Relaxed structures from a DFT study of interstitial H near the interface of Si4O5N2 on Si(001)

They can include metastable forms and reference structures, such as a clean host or a free molecule. Learned potentials proposed many of the starting structures, and made any amorphous part.

A periodic cell (H7N22O54Si154, net moment 1 μB), relaxed in HSE06:
237
Lattice="11.5491 0 0 0 11.5491 0 -0.5436 -0.5228 28.8671" pbc="T T T"
O 0.597 0.005 0.055
Si 10.509 0.075 0.12
O 10.866 7.35 0.174
H 10.029 10.241 0.396
O 3.381 11.304 0.355
Si 2.17 3.56 0.633
Si 9.296 3.778 0.593
O 5.124 6.019 0.611
Si 4.549 7.529 0.675
Si 5.012 11.236 0.659
Si 5.167 3.282 0.829
Si 9.423 7.38 1.03
Si 2.243 7.569 1.028
Si 1.898 11.395 1.061
Si 9.608 1.687 1.767
O 5.52 8.046 1.873
Si 1.77 5.506 2.036
Si 5.502 1.456 2.141
Si 5.439 5.226 2.052
Si 1.856 1.828 2.234
Si 9.358 5.444 2.247
Si 9.359 9.312 2.315
Si 1.733 9.444 2.318
Si 5.49 9.626 2.344
Si 7.611 1.649 3.247
Si 11.361 1.815 3.401
Si 11.383 5.53 3.443
Si 7.365 5.556 3.438
Si 3.619 5.538 3.522
Si 3.707 1.707 3.638
Si 11.317 9.423 3.568
Si 7.46 9.529 3.607
Si 3.594 9.548 3.723
Si 7.496 3.587 4.733
Si 7.419 7.496 4.826
Si 11.344 7.456 4.848
Si 11.345 11.428 4.804
Si 7.551 -0.089 4.869
Si 3.691 3.662 4.928
Si 11.366 3.662 4.858
Si 3.647 7.495 4.881
Si 3.614 11.424 5.051
Si 1.732 3.648 6.242
Si 5.636 3.631 6.224
Si 9.405 3.667 6.17
Si 1.712 7.491 6.223
Si 9.387 7.495 6.168
Si 5.619 11.402 6.247
Si 9.461 11.418 6.216
Si 5.558 7.492 6.25
Si 1.65 11.411 6.269
Si 1.692 9.448 7.548
Si 9.429 9.451 7.527
Si 5.596 1.74 7.616
Si 1.706 1.755 7.628
Si 9.44 1.77 7.588
Si 1.73 5.584 7.601
Si 5.606 5.567 7.592
Si 9.409 5.592 7.56
Si 5.592 9.451 7.571
Si 3.656 1.732 8.943
Si 11.34 5.601 8.945
Si 3.628 9.474 8.888
Si 7.52 9.468 8.921
Si 11.343 9.465 8.916
Si 7.518 1.737 8.953
Si 11.349 1.759 8.974
Si 3.67 5.584 8.953
Si 7.515 5.605 8.959
Si -0.185 -0.181 10.323
Si 7.512 -0.179 10.33
Si 3.662 3.644 10.295
Si -0.186 3.672 10.314
Si 7.508 3.66 10.286
Si -0.183 7.565 10.28
Si 3.647 7.57 10.262
Si 7.521 7.561 10.287
Si 3.644 11.36 10.299
Si 9.424 3.628 11.628
Si 5.588 3.667 11.64
Si 5.572 7.646 11.612
Si 9.454 7.592 11.633
Si 1.751 -0.184 11.7
Si 5.555 -0.173 11.671
Si 9.445 -0.169 11.691
Si 1.754 3.638 11.661
Si 1.738 7.543 11.662
Si 9.477 5.602 12.846
Si 5.53 5.683 12.847
Si 5.558 1.746 13.026
Si 1.749 5.576 12.972
Si 1.737 1.74 13.077
Si 9.437 1.748 13.064
Si 1.8 9.447 13.084
Si 5.61 9.51 13.114
Si 9.442 9.481 13.079
Si 7.509 5.771 14.036
Si -0.218 5.433 14.257
Si 3.692 5.667 14.309
Si 7.476 1.721 14.386
Si 3.67 1.805 14.444
Si -0.155 9.408 14.396
Si -0.191 1.703 14.452
Si 3.71 9.451 14.531
Si 7.55 9.621 14.516
Si 7.333 3.861 15.285
Si -0.125 7.359 15.534
Si 7.527 7.541 15.582
Si 3.613 3.806 15.745
Si -0.177 -0.249 15.803
Si 3.737 -0.106 15.821
Si -0.263 3.615 15.842
Si 3.738 7.464 15.87
Si 7.618 -0.015 16.055
Si 9.07 3.871 16.75
Si 5.625 4.448 16.792
Si 9.482 7.086 16.772
Si 5.785 6.798 16.949
Si 1.691 6.881 16.93
Si 1.75 0.184 17.022
H 1.726 1.684 17.004
Si 1.71 4.377 17.063
Si 5.579 -0.035 17.32
N 9.292 5.437 17.421
Si 9.686 -0.041 17.456
O 8.301 2.76 17.763
O 1.399 7.85 18.233
O 5.363 10.124 18.221
O 6.041 3.953 18.335
N 5.652 1.352 18.429
N 9.761 7.654 18.405
O 10.27 1.117 18.493
O 1.998 3.724 18.549
O 6.293 6.988 18.502
O 9.46 10.249 18.45
Si 6.904 2.604 18.595
Si 9.702 6.031 18.95
Si 1.859 -0.036 19.36
Si 9.384 8.958 19.416
O 11.134 5.477 19.466
N 3.571 -0.084 19.623
O 3.423 8.688 19.581
Si 4.434 9.959 19.566
Si 1.817 8.39 19.691
Si 4.554 1.337 19.8
N 1.063 1.505 19.933
Si 7.14 7.087 19.883
Si 10.887 1.341 19.994
Si 1.938 3.056 20.028
N 7.8 8.689 20.019
O 7.413 2.327 20.094
N 8.49 5.962 20.127
N 1.198 10.009 20.056
N 3.495 2.538 20.579
O 1.363 7.121 20.683
O 10.376 9.063 20.748
O 7.568 -0.287 20.833
O 10.155 2.537 20.81
Si 0.451 5.723 20.819
O 5.419 9.729 20.824
O 10.624 0.028 20.889
H 6.143 6.859 20.932
O 1.332 4.316 20.963
Si 7.021 9.762 21.082
Si 7.074 1.209 21.236
Si -0.095 10.225 21.175
N 5.391 1.19 21.347
Si 9.021 5.683 21.73
N 10.756 5.896 22.033
H 2.93 0.532 22.094
Si 3.901 1.628 22.08
Si 9.299 2.717 22.197
O 8.64 4.184 22.188
O 8.057 1.69 22.426
O 8.094 6.715 22.566
O 7.317 9.284 22.614
O 0.53 10.411 22.673
Si 7.229 7.835 23.331
O 10.307 2.541 23.443
O 5.642 7.452 23.387
O 3.981 2.052 23.652
Si 10.96 6.173 23.725
H 1.247 4.726 23.753
O 10.824 7.755 24.077
Si 1.009 10.927 24.164
N 0.847 5.457 24.324
O 2.521 -0.041 24.365
H 7.071 4.397 24.35
O 3.237 8.111 24.363
O 9.635 5.562 24.455
O 0.078 0.612 24.629
Si 4.717 7.533 24.711
Si 10.481 1.728 24.825
Si 3.594 1.054 24.919
N 7.836 7.77 24.933
N 0.884 9.517 25.13
O 9.106 0.949 25.177
N 7.105 4.974 25.177
Si 8.379 6.108 25.324
Si 10.909 8.78 25.333
O 4.907 0.266 25.447
O 4.605 6.048 25.387
O 9.787 9.94 25.36
Si 2.196 8.524 25.556
N 5.393 8.632 25.852
Si 8.909 -0.411 26.028
O 10.866 2.781 25.985
Si 1.327 5.565 25.977
N 7.296 10.577 26.045
O 3.04 1.983 26.12
Si 7.078 8.852 26.06
Si 5.732 5.162 26.178
O 1.777 7.099 26.211
O 2.464 4.496 26.412
Si 5.936 -0.076 26.672
O 10.854 7.95 26.718
O 2.967 9.38 26.677
N 5.093 3.694 26.81
N 8.86 6.173 26.95
Si 3.396 3.309 27.016
N -0.03 5.272 27.01
Si 4.461 9.104 27.2
O 6.468 1.312 27.308
Si -0.445 3.625 27.341
O 6.288 6.046 27.431
Si 10.44 6.548 27.438
O 9.452 -0.032 27.511
O 7.468 8.394 27.573
Si 6.061 2.761 27.943
N 5.135 10.528 27.906
Si 7.619 6.804 27.956
O 0.703 2.854 28.17
O 4.365 7.904 28.262
O 9.879 3.615 28.363
O 7.423 3.409 28.518
H 1.201 7.231 28.523
N 3.17 2.987 28.725

A periodic cell (H7N22O54Si154, charge -1), relaxed in HSE06:
237
Lattice="11.5491 0 0 0 11.5491 0 -0.5436 -0.5228 28.8671" pbc="T T T"
O 10.906 7.286 0.148
O 0.48 11.303 0.269
O 3.343 11.317 0.36
Si 9.242 3.786 0.529
Si 10.387 11.396 0.451
O 5.169 6.041 0.618
H 8.018 1.047 0.724
Si 2.199 3.54 0.677
Si 4.583 7.547 0.693
Si 4.984 11.272 0.652
Si 5.199 3.28 0.828
Si 9.474 7.416 1.016
Si 2.284 7.579 1.062
Si 1.885 11.351 1.144
Si 9.22 1.626 1.544
O 5.572 8.085 1.868
Si 9.591 9.564 1.952
Si 5.485 5.233 2.05
Si 1.806 5.51 2.053
Si 5.486 1.474 2.17
Si 9.398 5.456 2.216
Si 1.79 1.825 2.268
Si 5.572 9.677 2.307
Si 1.838 9.427 2.411
Si 7.564 1.77 3.324
Si 11.229 1.872 3.337
Si 11.409 5.532 3.448
Si 7.416 5.599 3.428
Si 7.658 9.667 3.396
Si 3.665 5.558 3.525
Si 11.352 9.463 3.536
Si 3.676 1.735 3.627
Si 3.717 9.576 3.756
Si 7.524 7.618 4.703
Si 11.373 -0.055 4.758
Si 7.591 -0.049 4.833
Si 7.509 3.671 4.788
Si 11.371 7.491 4.813
Si 3.708 3.684 4.934
Si 11.403 3.657 4.857
Si 3.719 7.518 4.883
Si 3.648 -0.086 5.061
Si 9.427 7.534 6.142
Si 1.662 -0.112 6.246
Si 9.499 -0.099 6.188
Si 1.753 3.695 6.25
Si 5.648 3.686 6.242
Si 9.448 3.71 6.176
Si 1.75 7.534 6.191
Si 5.663 7.559 6.188
Si 5.667 11.427 6.229
Si 9.44 5.635 7.55
Si 1.721 9.481 7.533
Si 9.46 9.488 7.507
Si 1.737 1.782 7.61
Si 5.638 1.768 7.602
Si 9.468 1.796 7.572
Si 1.764 5.636 7.59
Si 5.655 5.638 7.568
Si 5.627 9.485 7.557
Si 3.689 1.755 8.922
Si 7.552 1.762 8.946
Si 3.709 5.647 8.932
Si 11.372 5.643 8.934
Si 3.657 9.497 8.873
Si 7.553 9.495 8.908
Si 11.371 9.49 8.902
Si 11.379 1.784 8.959
Si 7.549 5.636 8.953
Si -0.162 -0.157 10.311
Si 3.671 -0.165 10.285
Si 7.537 -0.157 10.321
Si -0.161 3.701 10.293
Si 3.697 3.681 10.26
Si 7.535 3.686 10.276
Si -0.16 7.597 10.277
Si 3.67 7.607 10.266
Si 7.544 7.59 10.281
Si 9.45 3.65 11.615
Si 1.783 3.665 11.635
Si 5.61 3.688 11.627
Si 9.475 7.615 11.629
Si 5.596 7.669 11.611
Si 1.774 -0.166 11.688
Si 5.577 -0.158 11.662
Si 9.469 -0.151 11.682
Si 1.756 7.57 11.661
Si 9.493 5.62 12.838
Si 5.548 5.699 12.84
Si 5.574 1.762 13.014
Si 1.766 5.594 12.961
Si 1.756 1.762 13.057
Si 9.454 1.767 13.053
Si 1.812 9.47 13.085
Si 5.627 9.529 13.113
Si 9.458 9.501 13.077
Si 7.525 5.779 14.032
Si -0.203 5.446 14.247
Si 3.707 5.676 14.302
Si -0.174 1.718 14.438
Si 7.49 1.728 14.378
Si 3.684 1.816 14.433
Si -0.144 9.426 14.402
Si 3.722 9.462 14.527
Si 7.565 9.631 14.516
Si 7.339 3.865 15.278
Si -0.117 7.367 15.531
Si 7.539 7.547 15.58
Si 3.62 3.813 15.739
Si -0.181 -0.226 15.807
Si 3.737 -0.096 15.814
Si -0.258 3.623 15.83
Si 3.747 7.471 15.866
Si 7.623 -0.008 16.058
Si 9.07 3.865 16.746
Si 5.631 4.449 16.788
Si 9.49 7.08 16.771
Si 5.793 6.798 16.942
Si 1.699 6.877 16.92
Si 1.75 0.192 17.02
H 1.735 1.692 17.02
Si 1.712 4.373 17.057
Si 5.575 -0.034 17.313
N 9.292 5.43 17.416
Si 9.682 -0.034 17.474
O 8.298 2.761 17.768
O 1.398 7.835 18.228
O 5.357 10.121 18.213
O 6.04 3.95 18.334
N 5.644 1.35 18.428
N 9.762 7.638 18.408
O 9.473 10.235 18.449
O 10.24 1.115 18.538
O 1.986 3.712 18.544
O 6.297 6.979 18.498
Si 6.899 2.599 18.598
Si 9.696 6.015 18.95
Si 1.845 -0.048 19.355
Si 9.386 8.943 19.415
O 11.127 5.457 19.462
N 3.559 -0.097 19.614
O 3.42 8.674 19.575
Si 4.428 9.949 19.557
Si 1.814 8.373 19.686
Si 4.538 1.327 19.793
N 1.046 1.491 19.944
Si 7.141 7.072 19.882
Si 10.87 1.319 20.038
Si 1.922 3.043 20.023
N 7.801 8.675 20.013
N 1.191 9.991 20.044
O 7.404 2.311 20.098
N 8.484 5.935 20.127
N 3.479 2.525 20.572
O 1.354 7.105 20.677
O 10.379 9.031 20.746
O 7.555 -0.3 20.825
Si 0.439 5.707 20.818
O 5.414 9.714 20.812
O 10.618 -0.011 20.906
O 10.148 2.487 20.904
H 6.137 6.849 20.924
O 1.321 4.3 20.961
Si 7.015 9.745 21.078
Si 7.045 1.189 21.233
Si -0.092 10.19 21.176
N 5.366 1.169 21.338
Si 9.007 5.653 21.736
N 10.743 5.869 22.027
H 2.905 0.514 22.08
Si 3.877 1.609 22.075
O 8.629 4.156 22.211
Si 9.253 2.674 22.268
O 7.989 1.665 22.452
O 8.074 6.695 22.553
O 7.311 9.264 22.604
O 0.55 10.364 22.662
Si 7.212 7.815 23.328
O 5.623 7.447 23.375
O 3.951 2.038 23.643
O 10.165 2.45 23.57
Si 10.95 6.154 23.72
H 1.202 4.674 23.761
O 10.817 7.738 24.051
Si 1.007 10.887 24.159
H 7.059 4.368 24.348
N 0.84 5.441 24.31
O 3.221 8.098 24.35
O 2.507 -0.058 24.358
O 9.62 5.549 24.443
O 0.051 0.555 24.602
Si 4.7 7.524 24.705
Si 3.585 1.033 24.917
Si 10.485 1.662 24.945
N 7.812 7.747 24.927
N 0.876 9.483 25.123
N 7.089 4.958 25.165
Si 8.363 6.088 25.321
Si 10.902 8.747 25.322
O 9.775 9.897 25.346
O 4.904 0.238 25.405
O 4.592 6.036 25.37
O 9.21 0.9 25.581
Si 2.188 8.496 25.556
N 5.365 8.622 25.846
O 11.003 2.764 25.99
Si 1.327 5.535 25.968
N 7.275 10.547 26.033
O 3.043 1.951 26.13
Si 7.046 8.828 26.057
Si 5.718 5.154 26.171
O 1.787 7.066 26.203
Si 8.918 10.985 26.213
O 2.454 4.458 26.388
Si 5.929 -0.078 26.648
O 10.863 7.903 26.692
O 2.946 9.364 26.673
N 5.071 3.693 26.794
N 8.857 6.152 26.939
Si 3.39 3.289 27.023
N -0.019 5.243 27.002
O 6.459 1.337 27.22
Si 4.443 9.114 27.202
Si -0.408 3.601 27.364
O 6.283 6.053 27.406
Si 10.444 6.506 27.418
O 7.455 8.373 27.563
O 9.346 10.91 27.763
Si 6.066 2.765 27.909
N 5.097 10.557 27.884
Si 7.623 6.787 27.957
O 0.726 2.851 28.216
O 9.871 3.553 28.319
O 4.368 7.916 28.264
O 7.408 3.51 28.405
H 1.222 7.284 28.569
N 3.189 2.987 28.736

A periodic cell (H7N22O54Si154, charge -1), relaxed in HSE06:
237
Lattice="11.5491 0 0 0 11.5491 0 -0.5436 -0.5228 28.8671" pbc="T T T"
O 0.64 0.026 0.012
O 10.864 7.405 0.196
O 3.397 11.261 0.383
Si 2.155 3.557 0.635
Si 9.294 3.78 0.607
O 5.098 6.018 0.614
Si 4.539 7.536 0.687
Si 5.029 11.219 0.694
Si 5.154 3.281 0.844
Si 2.233 7.578 1.048
Si 9.427 7.521 1.096
Si 1.898 11.376 1.057
Si 9.609 1.615 1.708
O 5.525 8.034 1.878
Si 1.758 5.503 2.041
Si 5.433 5.23 2.056
Si 5.503 1.453 2.152
Si 1.849 1.811 2.23
Si 9.358 5.504 2.217
Si 9.344 9.617 2.167
Si 1.686 9.441 2.344
Si 5.528 9.607 2.381
Si 7.629 1.609 3.232
Si 11.341 1.76 3.378
Si 7.375 5.539 3.435
Si 11.365 5.517 3.444
Si 3.611 5.527 3.524
Si 11.224 9.379 3.542
Si 3.699 1.692 3.639
Si 7.534 9.467 3.6
Si 3.586 9.534 3.709
Si 7.497 3.558 4.712
Si 11.351 3.625 4.828
Si 11.343 7.444 4.846
Si 7.409 7.47 4.836
Si 11.341 11.375 4.789
Si 3.685 3.647 4.927
Si 3.637 7.485 4.883
Si 7.545 11.41 4.853
Si 3.609 11.402 5.05
Si 1.716 3.626 6.228
Si 5.638 3.613 6.214
Si 9.401 3.646 6.159
Si 1.703 7.47 6.224
Si 9.384 7.468 6.166
Si 5.62 11.384 6.238
Si 9.456 11.4 6.204
Si 5.55 7.468 6.251
Si 1.639 11.389 6.261
Si 1.69 9.43 7.546
Si 9.425 9.433 7.518
Si 1.701 1.735 7.618
Si 5.593 1.722 7.608
Si 9.435 1.749 7.579
Si 5.596 5.544 7.592
Si 1.725 5.561 7.596
Si 9.407 5.569 7.556
Si 5.586 9.433 7.566
Si 3.652 1.717 8.936
Si 7.515 1.723 8.948
Si 11.336 5.582 8.943
Si 11.338 9.45 8.911
Si 3.625 9.457 8.886
Si 7.517 9.453 8.914
Si 11.345 1.744 8.968
Si 3.662 5.558 8.952
Si 7.511 5.587 8.953
Si 3.657 3.623 10.297
Si 7.504 3.645 10.284
Si -0.188 3.655 10.312
Si 7.518 7.545 10.281
Si -0.186 7.55 10.275
Si 3.643 7.551 10.257
Si 3.641 11.346 10.295
Si -0.188 11.354 10.319
Si 7.508 11.355 10.325
Si 9.421 3.616 11.626
Si 5.585 3.653 11.641
Si 5.569 7.631 11.608
Si 9.451 7.579 11.63
Si 1.748 -0.196 11.698
Si 5.552 -0.185 11.669
Si 9.443 -0.18 11.687
Si 1.749 3.623 11.663
Si 1.735 7.53 11.658
Si 9.476 5.591 12.846
Si 5.528 5.67 12.847
Si 5.556 1.734 13.027
Si 1.746 5.565 12.972
Si 1.734 1.727 13.079
Si 9.435 1.736 13.064
Si 1.798 9.435 13.081
Si 5.607 9.497 13.11
Si 9.439 9.47 13.076
Si 7.508 5.763 14.036
Si -0.219 5.426 14.259
Si 3.69 5.658 14.31
Si 7.474 1.714 14.388
Si 3.668 1.796 14.445
Si -0.157 9.399 14.395
Si -0.194 1.695 14.454
Si 3.709 9.442 14.53
Si 7.548 9.612 14.515
Si 7.335 3.855 15.288
Si -0.125 7.352 15.538
Si 7.528 7.533 15.584
Si 3.612 3.798 15.748
Si -0.177 -0.259 15.803
Si 3.736 -0.115 15.822
Si -0.263 3.608 15.845
Si 3.738 7.457 15.871
Si 7.617 -0.022 16.056
Si 9.071 3.869 16.755
Si 5.625 4.443 16.792
Si 9.483 7.082 16.778
Si 1.692 6.878 16.935
Si 1.749 0.176 17.024
H 1.726 1.676 17.009
Si 5.786 6.793 16.952
Si 1.71 4.372 17.067
Si 5.578 -0.039 17.322
N 9.293 5.434 17.432
Si 9.687 -0.046 17.454
O 8.3 2.756 17.765
O 1.403 7.847 18.239
O 5.362 10.122 18.228
O 6.039 3.951 18.337
N 5.651 1.35 18.431
N 9.761 7.654 18.411
O 10.276 1.115 18.486
O 6.296 6.987 18.506
O 9.46 10.249 18.456
Si 6.902 2.601 18.594
O 2 3.725 18.555
Si 9.702 6.032 18.96
Si 1.86 -0.036 19.364
Si 9.385 8.959 19.423
O 11.132 5.481 19.48
N 3.572 -0.083 19.63
O 3.423 8.689 19.591
Si 4.435 9.96 19.574
Si 1.817 8.39 19.699
Si 4.556 1.338 19.806
N 1.065 1.507 19.934
Si 7.14 7.091 19.89
Si 10.888 1.345 19.989
Si 1.939 3.058 20.035
N 7.8 8.693 20.024
O 7.412 2.329 20.092
N 8.491 5.969 20.137
N 1.197 10.01 20.061
N 3.497 2.539 20.585
O 1.363 7.123 20.691
O 7.57 -0.284 20.835
O 10.153 2.547 20.791
Si 0.449 5.726 20.835
O 10.377 9.07 20.754
O 5.421 9.733 20.831
O 10.624 0.034 20.887
H 6.139 6.864 20.935
O 1.331 4.317 20.97
Si 7.023 9.766 21.091
Si 7.081 1.214 21.239
Si -0.094 10.233 21.184
N 5.397 1.193 21.35
Si 9.02 5.697 21.744
N 10.755 5.906 22.047
H 2.938 0.533 22.099
Si 3.909 1.629 22.089
Si 9.311 2.731 22.188
O 8.642 4.194 22.187
O 8.072 1.7 22.417
O 8.09 6.732 22.568
O 7.322 9.295 22.622
O 0.535 10.429 22.677
O 10.343 2.568 23.413
O 5.648 7.468 23.404
Si 7.234 7.849 23.352
O 3.994 2.054 23.657
Si 10.954 6.194 23.744
H 1.197 4.704 23.796
O 10.826 7.782 24.072
Si 1.015 10.944 24.174
N 0.84 5.476 24.341
O 2.53 -0.028 24.369
H 7.068 4.423 24.381
O 3.245 8.127 24.374
O 9.624 5.59 24.468
O 0.092 0.639 24.627
Si 4.726 7.555 24.733
Si 10.486 1.754 24.805
Si 3.604 1.064 24.933
N 7.846 7.794 24.948
O 9.096 0.965 25.068
N 0.888 9.533 25.134
N 7.105 5.001 25.207
Si 10.908 8.8 25.339
O 4.611 6.073 25.413
Si 8.38 6.132 25.362
O 9.794 9.967 25.359
O 4.915 0.276 25.464
Si 2.201 8.54 25.567
N 5.403 8.661 25.863
Si 8.925 -0.353 25.997
O 10.852 2.808 25.967
Si 1.319 5.582 26.001
O 3.044 2.004 26.118
Si 7.091 8.879 26.08
N 7.318 10.607 26.067
Si 5.735 5.187 26.215
O 1.78 7.116 26.218
O 2.458 4.511 26.421
Si 5.944 -0.061 26.697
O 10.857 7.957 26.71
O 2.976 9.399 26.68
N 5.088 3.716 26.828
Si 3.392 3.325 27.031
N -0.038 5.289 27.029
N 8.858 6.198 26.982
Si 4.466 9.12 27.218
O 6.466 1.335 27.318
Si -0.458 3.635 27.342
O 9.539 0.157 27.409
O 6.293 6.07 27.463
Si 10.436 6.573 27.472
O 7.465 8.414 27.586
N 5.143 10.539 27.924
Si 6.056 2.779 27.966
Si 7.624 6.831 28.01
O 0.697 2.862 28.16
O 4.354 7.913 28.269
O 9.863 3.613 28.352
O 7.412 3.432 28.535
H 1.202 7.222 28.537
N 3.159 2.985 28.731
H 9.577 9.696 28.776
Si 9.998 -0.452 28.858

A periodic cell (H6N22O54Si154), relaxed in r2SCAN:
236
Lattice="11.5491 0 0 0 11.5491 0 -0.5436 -0.5228 28.8671" pbc="T T T"
O 10.893 7.304 0.163
O 0.46 11.327 0.286
O 3.445 11.179 0.507
Si 10.358 11.409 0.494
Si 2.219 3.565 0.637
Si 9.319 3.853 0.566
Si 5.114 11.397 0.623
Si 5.252 3.528 0.813
Si 4.349 7.847 0.867
Si 2.085 7.503 0.988
Si 9.443 7.475 1.012
O 5.395 6.637 1.052
Si 1.906 11.293 1.141
Si 6.311 9.585 1.634
Si 9.601 1.784 1.796
Si 9.566 9.586 1.988
Si 5.543 1.645 2.069
Si 5.53 5.406 2.149
Si 1.762 5.459 2.057
Si 1.889 1.801 2.192
Si 9.366 5.524 2.226
O 4.7 8.87 2.23
Si 1.672 9.339 2.348
Si 7.628 1.706 3.26
Si 11.402 1.834 3.386
Si 11.378 5.522 3.448
Si 3.633 5.459 3.537
Si 7.447 5.576 3.514
Si 7.673 9.629 3.455
Si 3.759 1.666 3.568
Si 3.613 9.241 3.564
Si 11.291 9.432 3.559
Si 7.645 -0.076 4.841
Si 7.546 3.597 4.772
Si 11.356 7.461 4.832
Si 7.542 7.592 4.754
Si 3.796 11.249 4.815
Si 11.413 11.431 4.78
Si 3.726 3.579 4.925
Si 11.401 3.657 4.863
Si 3.687 7.373 4.928
Si 1.808 11.331 6.121
Si 9.537 -0.106 6.207
Si 1.772 3.623 6.236
Si 5.672 3.621 6.222
Si 9.456 3.656 6.192
Si 1.725 7.477 6.218
Si 5.661 7.512 6.197
Si 9.433 7.507 6.182
Si 5.697 11.362 6.177
Si 1.797 1.678 7.547
Si 1.747 9.443 7.517
Si 5.641 9.446 7.548
Si 9.48 9.47 7.518
Si 5.637 1.701 7.57
Si 9.504 1.761 7.602
Si 1.764 5.564 7.591
Si 5.671 5.579 7.558
Si 9.449 5.591 7.561
Si -0.11 1.718 8.936
Si 3.709 1.713 8.915
Si 7.554 1.711 8.93
Si -0.168 5.589 8.941
Si 3.72 5.597 8.921
Si -0.152 9.468 8.898
Si 3.675 9.465 8.869
Si 7.564 9.461 8.906
Si 7.555 5.59 8.956
Si -0.127 3.641 10.282
Si 3.706 3.639 10.258
Si 7.536 3.636 10.269
Si -0.142 7.562 10.265
Si 3.682 7.567 10.253
Si 7.553 7.553 10.276
Si 3.679 11.349 10.286
Si -0.143 11.356 10.319
Si 7.541 11.356 10.322
Si 1.798 3.633 11.642
Si 9.466 3.6 11.595
Si 5.617 3.655 11.629
Si 5.604 7.637 11.608
Si 9.489 7.584 11.62
Si 1.787 -0.194 11.696
Si 5.583 -0.185 11.665
Si 9.477 -0.18 11.679
Si 1.77 7.539 11.657
Si 9.504 5.581 12.819
Si 5.553 5.67 12.844
Si 5.576 1.734 13.021
Si 1.773 5.567 12.963
Si 1.763 1.735 13.066
Si 9.458 1.735 13.054
Si 1.82 9.441 13.086
Si 5.63 9.502 13.113
Si 9.465 9.472 13.073
Si 7.539 5.751 14.028
Si -0.202 5.422 14.244
Si 3.709 5.659 14.309
Si -0.173 1.696 14.443
Si 7.494 1.707 14.383
Si 3.687 1.797 14.444
Si -0.14 9.405 14.403
Si 3.727 9.447 14.532
Si 7.57 9.61 14.514
Si 7.337 3.844 15.284
Si -0.121 7.348 15.528
Si 7.54 7.529 15.577
Si -0.179 -0.247 15.814
Si 3.741 -0.113 15.826
Si -0.262 3.603 15.836
Si 3.615 3.796 15.751
Si 3.74 7.462 15.872
Si 7.625 -0.027 16.064
Si 9.066 3.851 16.756
Si 5.627 4.44 16.793
Si 9.489 7.074 16.778
Si 5.785 6.792 16.939
Si 1.688 6.874 16.931
Si 1.75 0.17 17.032
H 1.738 1.669 17.036
Si 1.701 4.369 17.064
Si 5.58 -0.046 17.325
N 9.277 5.421 17.421
Si 9.683 -0.04 17.479
O 8.299 2.754 17.788
O 1.371 7.843 18.23
O 5.353 10.11 18.226
O 6.039 3.956 18.344
N 5.647 1.343 18.442
N 9.76 7.632 18.418
O 10.235 1.124 18.533
O 6.278 6.983 18.498
O 9.48 10.235 18.465
Si 6.895 2.602 18.614
O 1.963 3.715 18.555
Si 9.677 6.006 18.957
Si 1.832 -0.049 19.369
Si 9.379 8.938 19.425
O 11.107 5.439 19.469
N 3.548 -0.099 19.628
O 3.401 8.671 19.582
Si 4.414 9.943 19.568
Si 1.791 8.377 19.693
Si 4.528 1.326 19.801
Si 7.116 7.08 19.885
Si 10.849 1.33 20.042
N 1.028 1.492 19.96
Si 1.902 3.046 20.034
N 7.785 8.68 20.01
O 7.389 2.341 20.124
N 8.457 5.939 20.132
N 1.168 9.994 20.056
N 3.467 2.536 20.566
O 1.331 7.106 20.683
O 7.54 -0.279 20.796
Si 0.417 5.707 20.825
O 10.358 9.029 20.77
O 5.402 9.714 20.827
O 10.579 -0.001 20.909
O 10.127 2.511 20.901
H 6.114 6.862 20.93
O 1.3 4.3 20.98
Si 7.009 9.764 21.068
Si 7.031 1.202 21.245
Si -0.12 10.204 21.184
N 5.351 1.179 21.36
Si 8.978 5.669 21.742
N 10.716 5.89 22.032
H 2.894 0.539 22.097
Si 3.856 1.643 22.075
O 8.595 4.176 22.23
Si 9.231 2.694 22.268
O 7.984 1.664 22.467
O 8.058 6.718 22.573
O 7.327 9.307 22.602
O 0.531 10.409 22.668
Si 7.212 7.864 23.333
O 5.615 7.52 23.395
O 3.885 2.124 23.634
O 10.151 2.49 23.571
H 1.222 4.775 23.733
Si 10.928 6.209 23.715
O 10.768 7.799 24.044
Si 0.985 10.935 24.162
H 7.025 4.459 24.34
N 0.837 5.522 24.297
O 3.207 8.172 24.344
O 2.489 -0.012 24.384
O 9.621 5.593 24.475
O 0.028 0.598 24.62
Si 4.679 7.589 24.715
Si 3.562 1.103 24.903
Si 10.465 1.712 24.948
N 7.804 7.808 24.937
N 0.842 9.529 25.122
N 7.076 5.028 25.174
O 4.931 0.35 25.331
Si 8.357 6.146 25.334
Si 10.872 8.792 25.33
O 4.564 6.097 25.377
O 9.763 9.957 25.413
Si 2.165 8.564 25.545
O 9.194 0.966 25.623
N 5.335 8.656 25.9
O 10.984 2.826 25.983
Si 1.327 5.604 25.95
N 7.257 10.608 26.019
Si 7.027 8.886 26.062
O 3.048 1.993 26.157
Si 5.705 5.232 26.172
O 1.794 7.13 26.212
Si 8.891 11.051 26.247
O 2.46 4.516 26.349
Si 5.917 0.008 26.591
O 2.905 9.466 26.65
O 10.844 7.934 26.697
N 5.089 3.749 26.77
Si 3.401 3.361 26.996
N -0.011 5.295 26.998
N 8.823 6.19 26.963
Si 4.387 9.216 27.214
O 6.465 1.385 27.255
Si -0.372 3.65 27.351
Si 10.42 6.535 27.422
O 6.233 6.107 27.452
O 7.465 8.438 27.559
N 5.048 10.689 27.807
O 9.257 11.012 27.834
Si 6.1 2.842 27.893
Si 7.584 6.854 27.984
O 0.781 2.855 28.154
O 7.498 3.472 28.411
O 9.963 3.631 28.386
O 4.204 8.11 28.386
H 1.165 7.185 28.454
N 3.222 3.151 28.732
